Relaxed point defects in Fe2Si3 (P-3m1)

Each is one defect in a periodic cell, named by the atoms that it adds and removes. Nearby atoms may have rearranged, and its site needn't be the most stable one. Unless it was free, the lattice is the bulk crystal's, which may come from another functional.

P in place of one Fe atom (Fe27PSi42), relaxed in r2SCAN:
70
Lattice="3.807 0 -9.2681 7.6139 6.5939 0 1.9035 -9.8908 0" pbc="T T T"
Si 9.522 3.297 -9.23
P 5.714 -7.689 -8.659
Fe 7.633 -4.385 -8.56
Fe 11.438 -4.401 -8.557
Fe 5.713 -1.116 -8.557
Fe 9.505 -1.091 -8.567
Fe 7.612 2.214 -8.555
Fe 11.417 2.192 -8.555
Si 9.522 -5.503 -7.608
Si 5.723 -5.189 -7.551
Si 11.163 -2.346 -7.56
Si 3.803 -2.193 -7.605
Si 7.612 -2.198 -7.61
Si 9.53 1.111 -7.613
Si 5.971 0.944 -7.55
Si 5.71 -7.687 -6.257
Si 3.765 -4.375 -6.266
Si 7.681 -4.372 -6.272
Si 5.701 -1.158 -6.267
Si 9.472 -1.056 -6.295
Si 7.657 2.23 -6.269
Si 9.53 5.446 -6.266
Fe 5.723 -5.509 -5.375
Fe 11.446 -2.19 -5.396
Fe 5.687 1.113 -5.375
Fe 3.81 -2.2 -5.317
Fe 7.612 -2.197 -5.344
Fe 9.521 1.109 -5.343
Fe 7.623 4.392 -5.324
Si 3.814 -6.589 -4.642
Si 5.71 -3.303 -4.624
Si 9.529 -3.294 -4.637
Si 3.812 0.002 -4.623
Si 7.611 0.003 -4.64
Si 5.714 3.297 -4.606
Si 9.521 3.303 -4.594
Fe 9.531 -1.103 -3.976
Fe 5.694 -7.692 -3.891
Fe 3.806 -4.406 -3.901
Fe 7.617 -4.379 -3.915
Fe 1.906 -1.072 -3.9
Fe 5.729 -1.094 -3.903
Fe 7.621 2.178 -3.914
Si 3.818 -8.792 -2.964
Si 5.725 -5.487 -2.995
Si 3.813 -2.193 -2.979
Si 7.611 -2.195 -2.96
Si 5.691 1.108 -2.995
Si 9.525 1.105 -2.958
Si 7.62 4.384 -2.988
Si 9.524 -1.099 -1.796
Si 7.654 -4.395 -1.662
Si 5.697 -1.092 -1.651
Si 3.791 2.232 -1.651
Si 7.593 2.166 -1.66
Si 3.825 -4.381 -1.649
Si 1.912 -1.108 -1.647
Fe 5.783 -5.426 -0.733
Fe 3.81 -2.195 -0.714
Fe 5.623 1.126 -0.732
Fe 7.641 4.304 -0.738
Fe 1.907 -5.676 -0.566
Fe 7.777 -2.105 -0.57
Fe 1.744 1.192 -0.558
Si 3.958 -6.5 -0.154
Si 7.465 0.085 -0.154
Si 7.621 6.42 -0.152
Si 1.922 -3.322 -0.01
Si 5.732 -3.27 -0.011
Si 3.777 0.005 -0.008

P in place of one Si atom (Fe28PSi41), relaxed in r2SCAN:
70
Lattice="3.807 0 -9.2681 7.6139 6.5939 0 1.9035 -9.8908 0" pbc="T T T"
Si 7.608 0.002 -9.266
Si 11.423 -0.007 -9.266
Si 9.522 3.301 -9.266
Fe 5.708 -7.75 -8.575
Fe 7.613 -4.397 -8.565
Fe 11.471 -4.371 -8.576
Fe 5.662 -1.068 -8.575
Fe 9.523 -1.104 -8.574
Fe 7.606 2.195 -8.573
Fe 11.422 2.205 -8.574
Si 5.711 -5.505 -7.614
Si 9.523 -5.49 -7.615
Si 3.809 -2.244 -7.585
Si 7.605 -2.195 -7.614
Si 11.381 -2.177 -7.586
Si 5.749 1.122 -7.582
Si 9.516 1.1 -7.614
Si 5.71 -7.701 -6.292
Si 3.809 -4.411 -6.291
Si 7.614 -4.395 -6.301
Si 5.706 -1.094 -6.292
Si 9.504 -1.091 -6.295
Si 7.627 2.208 -6.29
Si 9.525 5.498 -6.298
Fe 5.71 -5.505 -5.345
Fe 3.811 -2.198 -5.329
Fe 7.608 -2.193 -5.346
Fe 11.422 -2.198 -5.33
Fe 5.711 1.1 -5.322
Fe 9.516 1.102 -5.341
Fe 7.62 4.399 -5.347
Si 3.805 -6.594 -4.634
Si 5.71 -3.302 -4.641
Si 9.514 -3.295 -4.644
Si 3.811 -0.002 -4.624
Si 7.614 0.005 -4.627
Si 5.71 3.297 -4.634
Si 9.52 3.297 -4.634
Fe 5.705 -7.696 -3.921
Fe 3.808 -4.399 -3.927
Fe 7.613 -4.397 -3.946
Fe 1.903 -1.099 -3.938
Fe 5.717 -1.104 -3.922
Fe 9.514 -1.099 -3.939
Fe 7.615 2.208 -3.923
Si 3.8 -8.795 -2.97
Si 5.698 -5.505 -2.978
Si 3.82 -2.205 -2.973
Si 7.619 -2.203 -2.976
Si 5.711 1.098 -2.967
Si 9.515 1.114 -2.977
Si 7.615 4.404 -2.976
Si 3.808 -4.397 -1.654
Si 7.576 -4.419 -1.686
Si 1.944 -1.119 -1.682
Si 5.72 -1.102 -1.654
Si 9.515 -1.053 -1.683
Si 3.801 2.193 -1.653
Si 7.613 2.208 -1.654
Fe 1.902 -5.502 -0.695
Fe 5.719 -5.492 -0.695
Fe 3.801 -2.193 -0.694
Fe 7.662 -2.229 -0.693
Fe 1.854 1.074 -0.692
Fe 5.711 1.1 -0.703
Fe 7.616 4.453 -0.693
Si 3.802 -6.598 -0.002
Si 1.901 -3.29 -0.002
Si 5.717 -3.299 -0.002
P 0 0 0
